Relaxed surfaces of Ce2NiGa10 (I4/mmm)

Miller indices refer to the conventional cell with roughly a = 4.3 Å, c = 26.2 Å. A slab's termination, or an adsorbate's site, needn't be the most stable one. Unless it was free, the lattice is the bulk crystal's, which may come from another functional.

A (107) slab (8 Ce, 40 Ga and 4 Ni atoms), relaxed in r2SCAN:
52
Lattice="4.2974 0 0 2.1487 19.9806 0 0 0 25.9689" pbc="T T F"
Ga 4.296 12.978 7.882
Ga 2.148 4.773 7.97
Ga 2.15 7.333 8.098
Ga 4.296 15.613 8.278
Ga 2.148 18.877 8.373
Ga 4.299 8.463 8.799
Ce 2.146 10.95 8.862
Ga 2.148 0.219 9.023
Ce 4.298 2.569 8.969
Ni 2.147 16.591 8.99
Ga 2.147 14.106 9.077
Ga 4.298 5.862 9.301
Ga 4.296 17.683 9.769
Ga 4.295 12.555 10.578
Ga 2.149 4.287 10.693
Ga 4.297 9.866 10.871
Ga 2.149 1.611 11.146
Ga 2.147 15.756 11.208
Ce 2.15 7.634 11.574
Ni 2.147 13.344 11.634
Ce 2.148 19.133 11.706
Ga 4.298 5.145 11.814
Ga 2.148 10.919 11.989
Ga 4.296 16.859 12.215
Ga 4.298 2.597 12.281
Ga 4.296 14.217 12.535
Ga 4.299 9.273 13.431
Ga 2.148 0.913 13.686
Ga 4.299 6.631 13.75
Ga 2.149 12.572 13.977
Ga 4.297 18.344 14.152
Ce 2.15 4.357 14.26
Ni 2.15 10.146 14.331
Ce 2.148 15.856 14.391
Ga 4.297 1.898 14.821
Ga 2.151 7.734 14.758
Ga 4.298 13.623 15.095
Ga 2.149 19.203 15.273
Ga 4.3 10.934 15.389
Ga 4.299 5.809 16.197
Ga 4.297 17.628 16.665
Ga 4.299 3.291 16.943
Ga 2.15 9.386 16.888
Ce 2.149 0.94 16.998
Ni 2.15 6.9 16.976
Ce 2.151 12.54 17.104
Ga 4.297 15.027 17.167
Ga 2.15 4.613 17.592
Ga 4.299 7.879 17.687
Ga 2.148 16.156 17.869
Ga 2.15 18.717 17.996
Ga 4.299 10.514 18.087

A (001) slab (4 Ce, 20 Ga and 2 Ni atoms), relaxed in r2SCAN with the first 10 atoms held:
26
Lattice="4.2974 0 0 0 8.6737 0 0 0 28.6086" pbc="T T F"
Ga 0 2.164 13.043
Ga 2.149 4.33 13.034
Ga 0 6.5 13.043
Ga 2.149 8.667 13.034
Ni 0 4.332 14.304
Ni 0 8.669 14.304
Ga 0 2.164 15.566
Ga 2.149 4.334 15.574
Ga 0 6.5 15.566
Ga 2.149 8.671 15.574
Ga 2.149 0.636 8.644
Ga 0 2.164 8.556
Ga 2.149 3.691 8.649
Ga 2.149 6.502 8.952
Ce 0 4.428 10.782
Ce 0 8.571 10.78
Ga 2.149 2.162 11.203
Ga 2.149 6.499 11.489
Ga 2.149 2.164 17.121
Ga 2.149 6.502 17.405
Ce 0 0.092 17.827
Ce 0 4.237 17.827
Ga 2.149 2.167 19.655
Ga 2.149 4.977 19.958
Ga 2.149 8.033 19.964
Ga 0 6.503 20.056

A (114) slab (16 Ce, 80 Ga and 8 Ni atoms), relaxed in r2SCAN:
104
Lattice="12.2108 0 0 2.9953 14.3594 0 0 0 26.6311" pbc="T T F"
Ga 6.14 6.894 8.441
Ga 12.253 6.698 8.492
Ni 6.129 11.95 8.539
Ga 4.093 10.934 8.642
Ga 8.166 10.937 8.645
Ga 6.203 0.839 8.738
Ga 12.236 0.823 8.749
Ga 10.676 10.971 8.901
Ga 13.797 10.966 8.898
Ga 1.821 5.022 9.027
Ga 10.474 5.032 9.023
Ga 4.444 5.1 9.023
Ga 7.856 5.113 9.017
Ga 6.133 9.37 8.973
Ce 3.049 8.061 9.104
Ce 9.224 8.066 9.107
Ga 12.239 9.065 9.181
Ce 3.117 1.962 9.347
Ce 9.212 1.988 9.395
Ga 6.165 3.225 9.509
Ga 12.252 3.202 9.521
Ga 4.58 13.378 9.636
Ga 7.664 13.379 9.643
Ga 13.626 13.44 9.64
Ga 10.808 13.45 9.645
Ni 2.953 11.764 10.721
Ni 9.299 11.761 10.724
Ga 3.096 5.692 11.285
Ga 9.203 5.7 11.284
Ga 4.616 9.948 11.271
Ga 7.647 9.945 11.276
Ga 10.797 9.89 11.469
Ga 13.681 9.888 11.47
Ga 6.115 14.197 11.626
Ga 12.223 14.187 11.709
Ga 1.4 3.862 11.831
Ga 4.812 3.881 11.822
Ga 7.505 3.883 11.827
Ga 10.908 3.874 11.836
Ce 12.251 6.974 11.848
Ce 6.142 7.054 11.753
Ce 6.168 0.758 12.089
Ce 12.281 0.759 12.093
Ga 3.074 7.971 12.163
Ga 9.204 7.975 12.168
Ga 4.592 12.271 12.433
Ga 7.651 12.273 12.431
Ga 3.119 2.106 12.578
Ga 9.21 2.107 12.594
Ga 10.755 12.244 12.562
Ga 13.709 12.25 12.559
Ni 6.127 10.476 13.193
Ni 12.242 10.45 13.436
Ga 6.164 4.462 14.038
Ga 12.255 4.464 14.054
Ga 4.659 8.677 14.071
Ga 7.615 8.684 14.068
Ga 10.717 8.655 14.199
Ga 13.777 8.657 14.197
Ce 3.092 5.81 14.538
Ce 9.206 5.811 14.543
Ga 3.084 12.957 14.466
Ga 9.165 12.953 14.461
Ga 1.763 2.708 14.802
Ga 4.466 2.696 14.797
Ga 7.869 2.687 14.806
Ga 10.561 2.689 14.81
Ce 6.118 13.955 14.783
Ga 6.146 6.742 14.921
Ce 12.227 13.875 14.876
Ga 12.254 6.732 15.005
Ga 4.689 11.04 15.16
Ga 7.571 11.039 15.16
Ga 6.171 0.869 15.345
Ga 12.278 0.877 15.344
Ga 10.723 10.983 15.354
Ga 13.753 10.981 15.359
Ni 3.205 9.165 15.909
Ni 9.07 9.169 15.906
Ga 4.743 7.489 16.99
Ga 7.561 7.479 16.985
Ga 1.577 7.552 16.995
Ga 10.705 7.551 16.988
Ga 9.209 3.346 17.124
Ga 3.122 3.369 17.114
Ce 6.161 4.582 17.237
Ce 12.257 4.609 17.285
Ga 6.13 11.864 17.449
Ce 3.109 12.868 17.526
Ce 9.145 12.862 17.523
Ga 1.342 1.547 17.6
Ga 4.9 1.538 17.606
Ga 7.519 1.457 17.612
Ga 10.929 1.469 17.606
Ga 4.573 9.963 17.731
Ga 7.693 9.958 17.729
Ga 12.237 11.559 17.656
Ga 3.137 5.748 17.882
Ga 9.171 5.733 17.893
Ga 10.203 9.993 17.986
Ga 14.276 9.995 17.988
Ni 12.24 8.981 18.092
Ga 6.117 14.231 18.138
Ga 12.23 14.034 18.188

A (101) slab (8 Ce, 40 Ga and 4 Ni atoms, net moment 0.1 μB), relaxed in r2SCAN with the first 24 atoms held:
52
Lattice="4.2974 0 0 2.1487 13.1762 0 0 0 32.2356" pbc="T T F"
Ga 2.149 6.111 12.31
Ga 2.149 3.729 12.697
Ga 4.297 2.316 12.937
Ga 2.149 13.003 13.353
Ga 4.297 11.591 13.592
Ga 4.297 9.208 13.979
Ga 2.149 7.823 14.222
Ce 4.297 5.078 14.676
Ga 2.149 2.681 15.072
Ni 4.297 1.429 15.283
Ga 2.149 0.177 15.495
Ce 2.149 10.956 15.89
Ga 4.297 8.211 16.345
Ga 2.149 6.826 16.588
Ga 2.149 4.444 16.975
Ga 4.297 3.031 17.214
Ga 4.297 0.542 17.63
Ga 4.297 12.305 17.869
Ga 4.297 9.923 18.257
Ga 2.149 8.538 18.499
Ce 4.297 5.792 18.954
Ga 2.149 3.396 19.35
Ni 4.297 2.144 19.561
Ga 2.149 0.891 19.772
Ga 4.297 6.692 7.889
Ga 2.149 5.406 8.043
Ga 2.149 2.957 8.35
Ga 4.297 1.652 8.683
Ga 2.149 12.381 9.031
Ga 4.297 11.108 9.15
Ga 4.297 8.668 9.465
Ga 2.149 7.201 9.936
Ce 4.297 4.396 10.461
Ga 2.149 1.99 10.77
Ni 4.297 0.743 11.078
Ga 4.297 12.645 11.233
Ce 2.149 10.239 11.572
Ga 4.297 7.549 11.941
Ce 2.149 11.585 20.138
Ga 4.297 9.035 20.777
Ga 2.149 7.63 20.907
Ga 2.149 5.2 21.222
Ga 4.297 3.773 21.464
Ga 4.297 1.216 21.843
Ga 4.297 12.866 22.091
Ga 4.297 10.49 22.947
Ce 4.297 6.51 23.056
Ga 2.149 9.11 23.213
Ni 4.297 2.798 23.619
Ga 2.149 4.149 23.669
Ga 2.149 1.59 24.073
Ce 2.149 12.519 24.208
